Relaxed point defects in ZnMg3InGa7Te16 (P-4)

Each is one defect in a periodic cell, named by the atoms that it adds and removes. Nearby atoms may have rearranged, and its site needn't be the most stable one. Unless it was free, the lattice is the bulk crystal's, which may come from another functional.

Ga in place of one Mg atom (Ga15In2Mg5Te32Zn2, charge -1), relaxed in r2SCAN:
56
Lattice="-8.7553 -8.7553 0 8.7553 -8.7553 0 0 -8.7553 11.9466" pbc="T T T"
Zn 8.732 -8.765 0.038
Ga 0.033 -4.381 0.02
Zn -0.003 -8.764 0.071
Te -2.274 -8.724 1.506
Te 6.509 -8.682 1.527
Te -2.045 -13.21 1.601
Te 2.159 -13.088 1.563
Te -6.567 -8.851 1.585
Te 2.207 -8.825 1.617
Te -2.081 -4.437 1.589
Te 2.148 -4.308 1.596
Ga 2.199 -15.342 2.943
Ga -2.075 -10.929 2.935
Ga 6.578 -10.917 2.931
Ga 2.166 -6.547 2.987
Te 0.315 -10.75 4.021
Te 0.103 -19.656 4.246
Te -0.057 -15.276 4.235
Te -0.14 -6.505 4.244
Te 4.328 -11.044 4.348
Te -4.322 -15.234 4.397
Te 4.448 -15.242 4.353
Te -4.293 -11.089 4.412
Ga -0.352 -12.899 5.823
Mg 8.695 -13.071 5.947
In 0.049 -8.726 5.917
Mg -4.354 -17.53 6
In 0.051 -17.445 5.957
Ga 4.303 -13.15 5.98
Mg -4.336 -8.773 5.984
Ga -4.348 -13.172 6.09
Te 2.101 -13.157 7.438
Te -6.544 -13.185 7.575
Te 6.432 -13.09 7.589
Te -2.135 -17.602 7.689
Te 2.233 -17.432 7.701
Te -2.123 -8.865 7.674
Te 2.202 -8.674 7.698
Te -2.437 -13.065 7.927
Ga 2.23 -19.722 9.009
Ga 6.583 -15.332 9
Ga 2.182 -10.997 8.961
Ga -2.211 -15.383 9.102
Te -4.293 -19.704 10.296
Te 4.521 -19.651 10.307
Te 4.309 -15.394 10.298
Te 0.083 -24.065 10.404
Te -0.026 -19.722 10.417
Te -4.49 -15.498 10.375
Te 0.082 -15.32 10.446
Te -0.054 -10.984 10.411
Ga 0.041 -21.899 11.943
Ga -4.453 -17.619 11.917
Ga 4.312 -17.536 11.898
Mg -4.333 -13.18 11.886
Mg 4.427 -13.178 11.94

Ga in place of one Mg atom (Ga15In2Mg5Te32Zn2, charge -2, atomic moments summing to 0.6 μB), relaxed in r2SCAN:
56
Lattice="-8.7553 -8.7553 0 8.7553 -8.7553 0 0 -8.7553 11.9466" pbc="T T T"
Mg -4.324 -13.169 0.006
Zn -0.007 -8.735 0.036
Te -2.259 -8.689 1.49
Te 6.525 -8.661 1.512
Te -2.031 -13.186 1.595
Te 2.167 -13.101 1.561
Te -6.583 -8.858 1.559
Te 2.19 -8.834 1.612
Te -2.061 -4.423 1.571
Te 2.151 -4.318 1.603
Ga 2.223 -15.368 2.929
Ga -2.064 -10.895 2.932
Ga 6.579 -10.899 2.923
Ga 2.181 -6.566 2.99
Te 0.33 -10.768 4.039
Te 0.119 -19.673 4.241
Te -0.03 -15.286 4.234
Te 4.464 -15.274 4.333
Te -0.125 -6.506 4.257
Te -4.311 -15.262 4.385
Te -4.254 -11.088 4.428
Te 4.361 -11.047 4.373
Ga -0.407 -12.917 5.846
In 0.055 -17.462 5.945
In 0.048 -8.74 5.918
Mg -4.35 -17.537 5.985
Ga 4.237 -13.18 5.994
Mg 8.672 -13.069 5.968
Mg -4.334 -8.779 5.963
Ga -4.418 -13.187 6.111
Te 2.019 -13.167 7.495
Te -6.62 -13.204 7.646
Te 6.413 -13.099 7.591
Te -2.13 -17.596 7.682
Te 2.237 -17.446 7.688
Te -2.127 -8.859 7.673
Te 2.211 -8.683 7.691
Te -2.476 -13.063 7.959
Ga 2.213 -19.724 9.022
Ga 6.601 -15.323 9.001
Ga 2.171 -11 8.97
Ga -2.183 -15.376 9.105
Te -4.296 -19.702 10.301
Te 4.508 -19.64 10.321
Te 4.319 -15.381 10.304
Te 0.125 -24.052 10.371
Te -0.032 -19.699 10.431
Te -4.471 -15.496 10.373
Te 0.13 -15.32 10.414
Te -0.051 -10.959 10.419
Ga 0.049 -21.899 11.921
Ga -4.45 -17.612 11.923
Ga 4.308 -17.519 11.911
Zn 8.722 -17.486 11.935
Mg -4.324 -13.177 11.888
Ga 0.048 -13.139 11.932

Ga in place of one Zn atom (Ga15In2Mg6Te32Zn, charge -1), relaxed in r2SCAN:
56
Lattice="-8.7553 -8.7553 0 8.7553 -8.7553 0 0 -8.7553 11.9466" pbc="T T T"
Mg -4.341 -13.143 0.027
Ga -4.403 -8.768 0.029
Mg -4.351 -4.387 0.004
Ga 4.335 -8.772 0.088
Te -6.596 -8.804 1.477
Te 2.123 -8.807 1.54
Te -2.02 -13.197 1.569
Te 2.121 -13.036 1.583
Te -2.23 -8.699 1.563
Te -2.051 -4.462 1.569
Te 2.123 -4.322 1.597
Te 6.286 -8.678 1.857
Ga 2.182 -15.341 2.89
Ga 6.546 -11.008 3.004
Ga -2.15 -10.949 2.952
Ga 2.185 -6.58 2.955
Te -0.088 -15.317 4.248
Te 0.106 -19.711 4.269
Te -4.301 -15.261 4.327
Te 4.44 -15.293 4.29
Te -4.405 -11.031 4.314
Te 0.127 -10.941 4.279
Te -0.089 -6.56 4.292
Te 4.283 -11.114 4.353
Ga -4.433 -13.157 5.948
Ga 4.302 -13.221 5.932
Mg 4.404 -8.806 5.933
Mg -0.013 -21.876 6.017
In 0.038 -17.504 5.971
Mg -0.022 -13.136 5.995
Mg -4.31 -8.784 5.964
In 0.039 -8.755 6.008
Te 6.398 -13.06 7.537
Te -6.484 -13.167 7.645
Te 2.267 -13.249 7.609
Te -2.317 -13.083 7.586
Te -2.169 -17.595 7.673
Te 2.249 -17.417 7.672
Te -2.14 -8.805 7.74
Te 2.249 -8.718 7.706
Ga 2.218 -19.664 9.041
Ga -2.201 -15.312 9.001
Ga 6.613 -15.236 9.006
Ga 2.264 -11.017 9.009
Te 0.218 -23.715 10.154
Te -0.012 -11.166 10.278
Te -4.241 -19.627 10.379
Te -0.07 -19.621 10.373
Te 4.488 -19.594 10.393
Te -4.458 -15.425 10.364
Te 4.365 -15.428 10.404
Te 0.067 -15.334 10.382
Ga 8.427 -17.383 11.732
Ga 0.048 -21.773 11.886
Zn -0.066 -17.47 11.937
Ga 0.06 -13.187 11.912

In in place of one Te atom (Ga14In3Mg6Te31Zn2, charge +1), relaxed in r2SCAN:
56
Lattice="-8.7553 -8.7553 0 8.7553 -8.7553 0 0 -8.7553 11.9466" pbc="T T T"
Ga 4.431 -9.067 0.094
Mg 4.332 -4.482 0.058
Ga 0.021 -4.425 0.074
Te 2.11 -13.012 1.527
Te -6.533 -8.78 1.531
Te 6.662 -8.7 1.51
Te -2.281 -8.642 1.497
Te -2.084 -13.19 1.596
Te -2.096 -4.445 1.625
Te 2.084 -4.547 1.686
In 2.764 -9.117 2.225
Ga 2.145 -15.268 2.915
Ga -2.15 -10.909 2.883
Ga 6.726 -10.904 2.917
Ga 2.043 -6.737 3.24
Te 0.199 -10.773 4.121
Te -0.14 -15.306 4.21
Te 0.193 -19.703 4.309
Te 4.408 -15.167 4.299
Te -4.392 -10.966 4.296
Te 4.418 -10.862 4.312
Te -4.336 -15.137 4.434
Te -0.283 -6.496 4.401
Mg 0.037 -13.05 5.818
In 0.058 -17.473 5.974
Mg 4.399 -17.455 5.96
Ga 4.312 -13.134 5.964
Ga -4.327 -13.017 5.983
In -0.038 -8.71 6.037
Mg -0.046 -21.828 6.096
Mg -4.338 -17.39 6.062
Te -2.195 -13.006 7.542
Te 2.235 -13.165 7.552
Te -6.421 -13.132 7.586
Te -2.128 -17.579 7.718
Te 2.236 -17.351 7.71
Te 6.359 -13.095 7.652
Te -2.222 -8.895 7.735
Te 2.181 -8.67 7.721
Ga -2.19 -15.262 8.943
Ga 2.309 -19.651 8.979
Ga 2.202 -10.951 9.023
Ga 6.455 -15.387 9.081
Te 0.049 -24.048 10.347
Te -0.014 -19.806 10.302
Te 4.596 -19.727 10.262
Te -4.479 -15.414 10.272
Te -4.309 -19.681 10.401
Te 0.071 -15.289 10.354
Te -0.036 -11.034 10.43
Te 4.246 -15.588 10.519
Zn -0.623 -17.566 11.467
Ga -0.016 -21.923 11.929
Zn -8.695 -17.525 11.89
Ga -4.438 -17.507 11.878
Mg -4.343 -13.183 11.911

In in place of one Te atom (Ga14In3Mg6Te31Zn2, charge +3), relaxed in r2SCAN:
56
Lattice="-8.7553 -8.7553 0 8.7553 -8.7553 0 0 -8.7553 11.9466" pbc="T T T"
Ga -0.083 -13.203 0.043
Ga -4.322 -8.66 0.029
Ga 0.059 -4.257 0.005
Mg 4.298 -13.091 0.089
Zn 0.007 -8.636 0.092
Te -6.528 -8.848 1.5
Te 2.263 -8.741 1.539
Te 6.584 -8.668 1.513
Te -2.062 -4.452 1.539
Te -2.149 -13.216 1.617
Te 1.99 -13.138 1.645
Te -2.202 -8.667 1.582
Te 2.148 -4.165 1.581
Ga 6.655 -10.945 2.855
Ga 2.201 -6.465 2.896
Ga 2.054 -15.415 3.007
Ga -2.17 -10.95 2.967
Te 0.168 -19.699 4.209
Te 4.373 -11.07 4.224
Te 0.131 -10.951 4.242
Te -0.11 -6.582 4.152
Te 4.371 -15.246 4.301
Te -4.287 -15.144 4.311
Te -4.441 -10.997 4.345
Te -0.247 -15.478 4.383
Mg 3.924 -8.752 5.577
Mg 0.136 -4.429 5.841
Mg 0.053 -13.182 5.923
Ga 4.321 -13.13 5.865
In -0.044 -8.741 5.925
Mg 4.302 -17.478 5.996
Ga -4.413 -13.075 5.974
In -0.13 -17.714 6.119
Te 6.529 -13.176 7.417
Te -2.249 -12.977 7.541
Te -6.458 -13.165 7.624
Te 2.332 -13.153 7.577
Te -2.215 -8.826 7.675
Te 2.184 -8.577 7.657
Te 2.099 -17.379 7.756
In -1.926 -19.1 8.274
Ga 2.201 -10.877 8.901
Ga 2.283 -19.663 9.003
Ga 6.548 -15.362 9.06
Ga -2.205 -14.734 9.417
Te -4.226 -19.496 10.26
Te -4.519 -15.366 10.31
Te 4.256 -15.384 10.318
Te -0.037 -10.927 10.316
Te 0.073 -24.018 10.361
Te 4.498 -19.61 10.394
Te 0.124 -15.225 10.406
Te 0.03 -19.665 10.474
Mg -4.339 -21.854 11.883
Ga 4.415 -17.475 11.932
Zn 0.017 -8.737 11.897

In in place of one Te atom (Ga14In3Mg6Te31Zn2, charge -1), relaxed in r2SCAN:
56
Lattice="-8.7553 -8.7553 0 8.7553 -8.7553 0 0 -8.7553 11.9466" pbc="T T T"
Mg 4.338 -4.452 0.033
Ga 0.041 -4.409 0.032
Ga 4.357 -8.945 0.145
In 2.034 -8.632 1.338
Te 2.105 -13.014 1.527
Te -6.561 -8.786 1.54
Te -2.29 -8.685 1.503
Te 6.63 -8.727 1.526
Te -2.082 -13.197 1.584
Te -2.08 -4.457 1.6
Te 2.095 -4.374 1.659
Ga 2.149 -15.267 2.916
Ga -2.178 -10.919 2.906
Ga 6.662 -10.939 2.935
Ga 2.11 -6.702 3.094
Te -0.13 -15.288 4.231
Te 0.155 -10.813 4.161
Te 0.163 -19.683 4.297
Te 4.404 -15.205 4.319
Te -4.403 -11.01 4.35
Te 4.369 -10.977 4.305
Te -4.34 -15.168 4.413
Te -0.209 -6.459 4.383
Mg 0.043 -13.05 5.875
Ga 4.375 -13.101 5.939
Mg -4.344 -17.467 5.982
In 0.041 -17.465 5.984
Mg 4.384 -17.48 5.978
Ga -4.323 -13.095 6.003
In -0.022 -8.69 5.995
Mg -0.008 -21.817 6.078
Te -6.425 -13.153 7.613
Te 2.279 -13.179 7.557
Te -2.195 -13.072 7.576
Te 6.413 -13.055 7.631
Te -2.157 -17.591 7.702
Te 2.218 -17.395 7.726
Te -2.196 -8.856 7.714
Te 2.201 -8.683 7.688
Ga 2.239 -19.691 9.045
Ga -2.177 -15.304 9.007
Ga 6.517 -15.329 9.038
Ga 2.208 -10.958 9.009
Te -0.126 -19.817 10.264
Te 4.546 -19.674 10.293
Te -4.473 -15.431 10.323
Te 0.064 -24.074 10.377
Te -4.303 -19.659 10.385
Te 4.322 -15.509 10.445
Te 0.034 -15.334 10.43
Te -0.046 -11.01 10.397
Ga -0.011 -21.899 11.894
Zn -0.119 -17.678 11.927
Ga -4.427 -17.531 11.931
Mg -4.34 -13.153 11.907
Zn 0.017 -8.788 11.927

In in place of one Te atom (Ga14In3Mg6Te31Zn2, charge -3), relaxed in r2SCAN:
56
Lattice="-8.7553 -8.7553 0 8.7553 -8.7553 0 0 -8.7553 11.9466" pbc="T T T"
Ga 4.359 -8.775 0.044
Ga -4.39 -8.824 0.057
Ga 0.025 -4.41 0.055
Zn 0.111 -9.083 0.252
Te 6.694 -8.585 1.367
Te -2.112 -13.23 1.573
Te 2.083 -13.134 1.555
Te -6.518 -8.889 1.618
In 2.304 -8.889 1.631
Te -2.228 -8.752 1.563
Te -2.137 -4.359 1.602
Te 2.102 -4.292 1.653
Ga 6.364 -10.736 2.78
Ga 2.214 -15.357 2.994
Ga -2.2 -10.976 2.962
Ga 2.202 -6.663 2.99
Te 3.863 -10.502 3.663
Te -0.185 -19.691 4.281
Te -0.116 -15.306 4.258
Te 0.082 -10.943 4.277
Te -0.138 -6.484 4.327
Te -4.296 -15.103 4.45
Te 4.39 -15.117 4.389
Te -4.388 -10.994 4.453
Mg 4.356 -8.76 5.819
Ga 4.518 -12.585 5.86
In -0.013 -17.499 5.978
Mg 4.412 -17.37 5.981
Mg 0.082 -13.146 6.023
In -0.007 -8.702 5.968
Mg -0.063 -21.858 6.06
Ga -4.286 -13.093 6.083
Te 2.331 -13.218 7.608
Te -6.452 -13.146 7.591
Te 2.23 -8.745 7.647
Te -2.235 -17.649 7.657
Te 2.181 -17.439 7.697
Te 6.562 -13.181 7.749
Te -2.179 -13.148 7.693
Te -2.161 -8.898 7.706
Ga 2.188 -11.033 8.987
Ga 2.219 -19.711 9.059
Ga -2.148 -15.415 9.085
Ga 6.686 -15.375 9.058
Te 4.518 -19.659 10.297
Te 4.388 -15.454 10.308
Te 0.213 -24.136 10.415
Te -0.098 -19.813 10.355
Te -4.307 -19.652 10.377
Te -4.458 -15.478 10.384
Te -0.046 -11.017 10.407
Te 0.042 -15.432 10.585
Ga -0.002 -21.964 11.905
Zn -8.611 -17.587 11.935
Mg 4.324 -13.216 11.934
Mg -4.381 -13.147 11.905

In in place of one Te atom (Ga14In3Mg6Te31Zn2, charge +2, atomic moments summing to 0.6 μB), relaxed in r2SCAN:
56
Lattice="-8.7553 -8.7553 0 8.7553 -8.7553 0 0 -8.7553 11.9466" pbc="T T T"
Ga 4.517 -8.969 0.049
Mg 4.375 -4.446 0.047
Ga -0.004 -4.417 0.053
Te 2.114 -12.976 1.522
Te -6.541 -8.752 1.533
Te -2.285 -8.639 1.495
Te -2.062 -13.191 1.597
Te 6.644 -8.686 1.567
Te -2.09 -4.458 1.639
Te 2.095 -4.533 1.645
In 2.712 -9.333 2.311
Ga 2.137 -15.243 2.927
Ga -2.148 -10.906 2.869
Ga 6.727 -10.928 2.937
Ga 2.097 -6.637 3.229
Te 0.206 -10.765 4.137
Te -0.146 -15.293 4.221
Te 0.208 -19.699 4.294
Te 4.405 -15.177 4.293
Te -4.4 -10.982 4.269
Te -4.301 -15.182 4.416
Te 4.439 -10.894 4.361
Te -0.25 -6.552 4.354
Mg 0.039 -13.05 5.845
Mg -4.364 -8.719 5.939
In 0.058 -17.471 5.97
Ga 4.303 -13.174 5.982
Ga -4.341 -13.02 5.966
Mg -0.031 -21.846 6.052
Mg -4.342 -17.412 6.096
In -0.03 -8.721 6.071
Te -2.226 -12.98 7.548
Te 2.233 -13.173 7.577
Te -6.426 -13.138 7.576
Te 6.377 -13.122 7.627
Te -2.12 -17.572 7.722
Te 2.239 -17.348 7.698
Te -2.238 -8.912 7.734
Te 2.181 -8.668 7.748
Ga -2.195 -15.251 8.94
Ga 2.272 -19.644 8.954
Ga 2.2 -10.955 9.039
Ga 6.473 -15.395 9.058
Te -0.046 -19.797 10.275
Te 4.535 -19.706 10.317
Te -4.483 -15.407 10.27
Te 0.066 -15.277 10.347
Te 0.04 -24.049 10.359
Te -4.295 -19.665 10.386
Te -0.054 -11.021 10.43
Te 4.231 -15.55 10.498
Zn -0.636 -17.555 11.456
Ga -0.014 -21.896 11.911
Zn -8.706 -17.517 11.896
Ga -4.443 -17.5 11.875
Mg -4.331 -13.206 11.93

In in place of one Te atom (Ga14In3Mg6Te31Zn2, charge -4, atomic moments summing to 0.6 μB), relaxed in r2SCAN:
56
Lattice="-8.7553 -8.7553 0 8.7553 -8.7553 0 0 -8.7553 11.9466" pbc="T T T"
Mg 4.325 -4.456 0.003
Ga -4.388 -8.828 0.066
Ga 4.369 -8.782 0.061
Zn 0.089 -9.085 0.239
Te 6.702 -8.6 1.387
Te 2.056 -13.134 1.511
Te -2.124 -13.215 1.578
Te -6.51 -8.887 1.637
In 2.285 -8.873 1.626
Te -2.238 -8.763 1.581
Te -2.144 -4.339 1.616
Te 2.097 -4.274 1.633
Ga 6.328 -10.75 2.808
Ga 2.22 -15.327 2.971
Ga -2.262 -10.994 2.987
Ga 2.234 -6.624 2.964
Te 3.816 -10.47 3.674
Te -0.186 -19.694 4.292
Te -0.103 -15.307 4.261
Te 0.053 -10.959 4.275
Te -0.112 -6.478 4.325
Te 4.39 -15.077 4.379
Te -4.282 -15.046 4.451
Te -4.436 -10.957 4.515
Mg 4.351 -8.716 5.778
Ga 4.507 -12.555 5.887
In -0.002 -17.505 5.98
Mg 4.408 -17.316 5.98
Mg 0.077 -13.147 6.031
In -0.004 -8.711 5.952
Mg -0.065 -21.858 6.069
Ga -4.297 -13.065 6.123
Te -2.256 -17.669 7.612
Te 2.318 -13.212 7.632
Te -6.465 -13.135 7.626
Te 2.249 -8.746 7.61
Te 2.192 -17.418 7.693
Te -2.169 -13.182 7.718
Te -2.167 -8.91 7.682
Te 6.565 -13.217 7.764
Ga 2.192 -11.01 8.994
Ga 2.227 -19.678 9.075
Ga -2.123 -15.474 9.09
Ga 6.73 -15.417 9.076
Te -0.086 -19.757 10.339
Te 4.535 -19.662 10.302
Te 4.422 -15.458 10.326
Te 0.271 -24.241 10.378
Te -4.293 -19.648 10.377
Te -4.436 -15.479 10.398
Te -0.02 -10.976 10.4
Te 0.069 -15.569 10.559
Ga -0.044 -22.001 11.814
Zn -8.604 -17.609 11.943
Ga 0.004 -13.215 11.931
Mg -4.378 -13.143 11.931

In in place of one Mg atom (Ga14In3Mg5Te32Zn2, charge -1), relaxed in r2SCAN:
56
Lattice="-8.7553 -8.7553 0 8.7553 -8.7553 0 0 -8.7553 11.9466" pbc="T T T"
Zn -0.016 -17.519 0.044
Ga 0.044 -13.143 0.002
Ga 0.041 -4.378 0.01
Zn -0.001 -8.759 0.074
Te -2.277 -8.693 1.492
Te 6.508 -8.682 1.518
Te -2.039 -13.199 1.613
Te 2.167 -13.1 1.565
Te -6.559 -8.863 1.59
Te 2.215 -8.793 1.614
Te -2.075 -4.439 1.577
Te 2.16 -4.298 1.585
Ga 2.219 -15.355 2.938
Ga -2.068 -10.895 2.917
Ga 6.58 -10.919 2.923
Ga 2.173 -6.523 2.994
Te 0.343 -10.66 3.948
Te 0.11 -19.674 4.233
Te -0.077 -15.385 4.151
Te -0.14 -6.481 4.235
Te 4.332 -11.049 4.345
Te -4.318 -15.229 4.411
Te 4.452 -15.25 4.366
Te -4.261 -11.098 4.43
In -0.459 -12.892 5.797
Mg 8.687 -13.063 5.943
In 0.057 -8.698 5.906
Mg -4.348 -17.537 5.996
In 0.064 -17.478 5.956
Ga 4.322 -13.148 5.984
Mg -4.329 -8.782 5.992
Ga -4.393 -13.179 6.118
Te 2.151 -13.177 7.478
Te -6.591 -13.185 7.599
Te 6.447 -13.089 7.591
Te -2.129 -17.618 7.684
Te 2.234 -17.434 7.704
Te -2.105 -8.873 7.669
Te 2.208 -8.686 7.692
Te -2.548 -13.074 8.03
Ga 2.211 -19.72 9.022
Ga 6.604 -15.337 8.993
Ga 2.194 -11.002 8.972
Ga -2.226 -15.42 9.12
Te -4.28 -19.7 10.295
Te 4.495 -19.64 10.328
Te 4.33 -15.382 10.285
Te 0.097 -24.064 10.409
Te -0.04 -19.717 10.429
Te -4.509 -15.508 10.379
Te 0.081 -15.323 10.439
Te -0.05 -10.979 10.406
Mg -4.311 -21.931 11.936
Ga -4.458 -17.624 11.918
Ga 4.311 -17.51 11.893
Mg -4.329 -13.185 11.879

In in place of one Mg atom (Ga14In3Mg5Te32Zn2, charge -2, atomic moments summing to 0.6 μB), relaxed in r2SCAN:
56
Lattice="-8.7553 -8.7553 0 8.7553 -8.7553 0 0 -8.7553 11.9466" pbc="T T T"
Mg -4.297 -13.165 0.009
Zn 0.001 -8.728 0.036
Te -6.56 -8.873 1.548
Te -2.252 -8.652 1.471
Te 6.523 -8.657 1.503
Te -2.014 -13.173 1.611
Te 2.185 -13.106 1.558
Te 2.198 -8.804 1.612
Te -2.056 -4.436 1.554
Te 2.171 -4.31 1.594
Ga 2.246 -15.381 2.909
Ga -2.049 -10.853 2.913
Ga 6.585 -10.907 2.903
Ga 2.19 -6.546 3.003
Te 0.363 -10.691 3.985
Te -0.04 -15.402 4.135
Te 0.125 -19.7 4.224
Te -0.126 -6.487 4.251
Te 4.461 -15.271 4.351
Te -4.311 -15.247 4.412
Te 4.372 -11.057 4.367
Te -4.209 -11.098 4.453
In -0.589 -12.925 5.796
In 0.078 -17.499 5.931
In 0.06 -8.715 5.915
Mg -4.344 -17.545 5.978
Ga 4.234 -13.178 6.003
Mg 8.655 -13.065 5.969
Mg -4.321 -8.789 5.97
Ga -4.473 -13.181 6.158
Te 2.037 -13.189 7.511
Te 6.408 -13.096 7.59
Te -2.113 -17.597 7.663
Te 2.244 -17.449 7.685
Te -6.683 -13.205 7.689
Te -2.108 -8.864 7.675
Te 2.223 -8.693 7.689
Te -2.61 -13.059 8.101
Ga 2.184 -19.715 9.041
Ga 6.615 -15.322 8.996
Ga 2.18 -11.011 8.97
Ga -2.165 -15.404 9.121
Te -4.283 -19.709 10.29
Te 4.336 -15.364 10.297
Te 0.127 -24.055 10.385
Te -0.055 -19.695 10.444
Te 4.472 -19.617 10.35
Te -4.465 -15.513 10.37
Te 0.155 -15.319 10.409
Te -0.044 -10.962 10.415
Ga 0.056 -21.895 11.932
Ga -4.437 -17.625 11.911
Ga 4.301 -17.485 11.914
Zn 8.729 -17.491 11.943
Mg -4.315 -13.185 11.868
Ga 0.063 -13.138 11.931

In in place of one Zn atom (Ga14In3Mg6Te32Zn, charge -1), relaxed in r2SCAN:
56
Lattice="-8.7553 -8.7553 0 8.7553 -8.7553 0 0 -8.7553 11.9466" pbc="T T T"
Mg -4.333 -13.146 0.041
Ga -4.386 -8.772 0.03
Ga 4.311 -8.782 0.124
Te -6.56 -8.815 1.492
Te 2.08 -8.803 1.544
Te -2.006 -13.204 1.57
Te 2.132 -13.041 1.578
Te -2.222 -8.696 1.567
Te -2.043 -4.462 1.556
Te 2.12 -4.316 1.598
Te 6.159 -8.669 1.999
Ga 2.201 -15.347 2.892
Ga -2.13 -10.949 2.95
Ga 6.525 -11.037 3.029
Ga 2.167 -6.575 2.957
Te -0.073 -15.316 4.246
Te 0.102 -19.715 4.264
Te 4.462 -15.301 4.279
Te -4.326 -15.246 4.338
Te -4.39 -11.015 4.299
Te 0.14 -10.945 4.287
Te -0.096 -6.55 4.308
Te 4.261 -11.134 4.363
Ga 4.301 -13.243 5.927
Ga -4.448 -13.132 5.938
Mg 4.413 -8.81 5.917
Mg -0.011 -21.866 6.033
In 0.049 -17.505 5.969
Mg -0.014 -13.141 6.003
Mg -4.291 -8.783 5.962
In 0.049 -8.756 6.012
Te 6.389 -13.041 7.53
Te 2.281 -13.274 7.609
Te -2.323 -13.081 7.568
Te -2.165 -17.598 7.663
Te 2.264 -17.407 7.669
Te -6.477 -13.14 7.653
Te -2.127 -8.8 7.748
Te 2.266 -8.729 7.702
Ga -2.205 -15.311 8.983
Ga 6.621 -15.216 8.991
Ga 2.287 -11.034 8.992
Ga 2.225 -19.644 9.053
Te 0.246 -23.646 10.086
Te -0.015 -11.25 10.196
Te -4.236 -19.634 10.384
Te -0.068 -19.604 10.375
Te 4.5 -19.582 10.406
Te -4.452 -15.433 10.36
Te 4.402 -15.438 10.433
Te 0.063 -15.341 10.365
In 8.287 -17.379 11.712
Ga 0.059 -21.757 11.882
Zn -0.083 -17.455 11.932
Ga 0.072 -13.206 11.903
Mg -4.346 -13.147 11.94

In in place of one Zn atom (Ga28In5Mg12Te64Zn3, charge +1), relaxed in r2SCAN:
112
Lattice="8.7553 8.7553 -11.9466 8.7553 -8.7553 -11.9466 -8.7553 8.7553 -11.9466" pbc="T T T"
Te 8.863 6.571 -31.597
Mg 4.379 8.754 -29.845
Te 11.039 4.332 -28.243
Te 6.47 4.436 -28.242
Te 6.573 8.633 -28.135
Ga 6.561 2.178 -26.848
Ga 2.209 6.593 -26.832
Ga 6.556 10.925 -26.834
Te 4.292 2.108 -25.494
Te 13.041 2.115 -25.483
Te 4.467 6.661 -25.488
Te 4.289 10.851 -25.496
Te 8.812 2.226 -25.447
Te 8.697 6.539 -25.442
Ga -0.011 4.45 -23.856
Mg 4.399 4.387 -23.895
Ga 8.752 4.384 -23.894
Zn -0.002 8.756 -23.876
Ga 4.38 8.761 -23.899
Ga 0.005 13.057 -23.856
Mg 4.387 13.113 -23.892
Te 2.326 -0.066 -22.266
Te 10.955 -0.066 -22.342
Te 6.554 0.063 -22.345
Te 15.182 0.062 -22.268
Te 6.664 4.282 -22.291
Te 2.11 4.477 -22.304
Te 10.846 4.475 -22.3
Te 2.222 8.694 -22.341
Te 6.534 8.817 -22.344
Te 2.101 13.22 -22.294
Ga 10.918 2.21 -20.963
Ga 6.583 6.555 -20.959
Ga 2.187 2.254 -20.904
Ga 2.176 10.949 -20.943
Ga -2.188 15.257 -20.905
Te 8.643 2.188 -19.651
Te 8.865 6.565 -19.65
Te 8.866 -2.186 -19.648
Te -0.107 2.186 -19.649
Te 13.166 2.27 -19.55
Te 0.104 6.568 -19.648
Te -0.107 10.944 -19.649
Te 4.345 -2.272 -19.548
Te 13.072 -2.291 -19.532
Te 4.438 2.29 -19.532
Te 4.337 6.477 -19.542
Te 4.43 11.036 -19.549
In -0.002 0.002 -17.912
Mg 4.38 -0.002 -17.898
In 8.754 0.002 -17.93
Ga -4.361 4.375 -17.938
Mg 0.002 4.384 -17.928
Ga 4.377 4.394 -17.912
Mg 8.758 4.375 -17.941
Mg -4.371 8.754 -17.908
In -0.003 8.757 -17.928
Mg 4.372 8.755 -17.91
Ga -4.378 13.117 -17.913
Mg 0.002 13.127 -17.93
Ga 4.361 13.134 -17.938
Te 11.034 -4.418 -16.291
Te 6.459 -4.311 -16.311
Te 2.286 4.317 -16.289
Te 11.052 4.307 -16.307
Te -2.284 4.421 -16.299
Te 6.479 4.412 -16.296
Te 6.577 -0.126 -16.192
Te 2.181 0.119 -16.193
Te 10.933 0.118 -16.196
Te -2.181 8.64 -16.191
Te 6.578 8.636 -16.192
Te 2.179 8.868 -16.195
Ga 2.199 -2.169 -14.886
Ga 6.544 2.159 -14.888
Ga -6.503 6.568 -14.943
Ga 2.194 6.578 -14.901
Ga 6.501 10.94 -14.944
Te 8.814 -6.413 -13.578
Te 4.467 -2.093 -13.55
Te 8.699 6.413 -13.572
Te 8.693 -2.199 -13.5
Te 4.289 2.096 -13.541
Te 0.06 2.217 -13.499
Te 8.816 2.198 -13.504
Te -0.055 6.532 -13.498
Te -4.286 6.641 -13.539
Te 4.464 6.65 -13.55
Ga 4.371 -0.003 -11.953
Ga 4.308 8.748 -11.986
Ga -4.311 8.764 -11.986
Zn 0 8.757 -11.971
Mg 4.368 -4.356 -11.945
Zn -0.001 0.001 -11.947
Ga 0.003 4.374 -11.949
Mg 4.357 4.369 -11.949
Te 2.217 -0.065 -10.394
Te 6.529 0.057 -10.397
Te -2.092 4.28 -10.353
Te 6.64 4.274 -10.353
Te 6.649 -4.469 -10.342
Te 2.09 4.471 -10.347
Ga 6.575 -2.194 -8.996
Ga 2.171 2.201 -9.013
Ga -2.164 6.545 -9.016
Te -0.112 2.192 -7.706
Te 4.323 -2.282 -7.6
Te 4.417 2.278 -7.596
In -0.002 0.002 -6
Mg 0.002 4.379 -5.993
Te 2.174 0.115 -4.248
In 0 0 -0.016
